Relaxed surfaces of Ag2ZrTeO6 (R3)

Miller indices refer to the conventional cell with roughly a = 5.5 Å, c = 16.8 Å. A slab's termination, or an adsorbate's site, needn't be the most stable one. Unless it was free, the lattice is the bulk crystal's, which may come from another functional.

A (0001) slab (6 Ag, 18 O, 3 Te and 3 Zr atoms), relaxed in r2SCAN with the first 12 atoms held:
30
Lattice="5.4759 0 0 -2.738 4.7423 0 0 0 30.1137" pbc="T T F"
Ag 0 0 11.87
Ag 0 3.162 12.872
O 1.561 0.136 14.041
O 4.578 1.283 14.041
O 2.076 3.323 14.041
Zr 2.738 1.581 14.952
Te 0 0 15.215
O 3.867 0.266 16.24
O 1.035 1.26 16.24
O 3.312 3.216 16.24
Ag 0 3.162 17.242
Ag 2.738 1.581 18.244
Ag 0 0 8.01
O 2.144 0.131 8.609
O 4.291 1.791 8.609
O 1.779 2.82 8.609
Zr 0 3.162 9.625
Te 2.738 1.581 9.756
O 3.346 0.084 10.819
O 1.138 1.802 10.819
O 3.73 2.856 10.819
O -0.653 1.725 19.394
O 1.571 3.315 19.394
O -0.918 4.445 19.394
Zr 0 0 20.404
Te 0 3.162 20.538
O 0.568 1.662 21.596
O -1.583 3.42 21.596
O 1.015 4.403 21.596
Ag 2.738 1.581 22.2
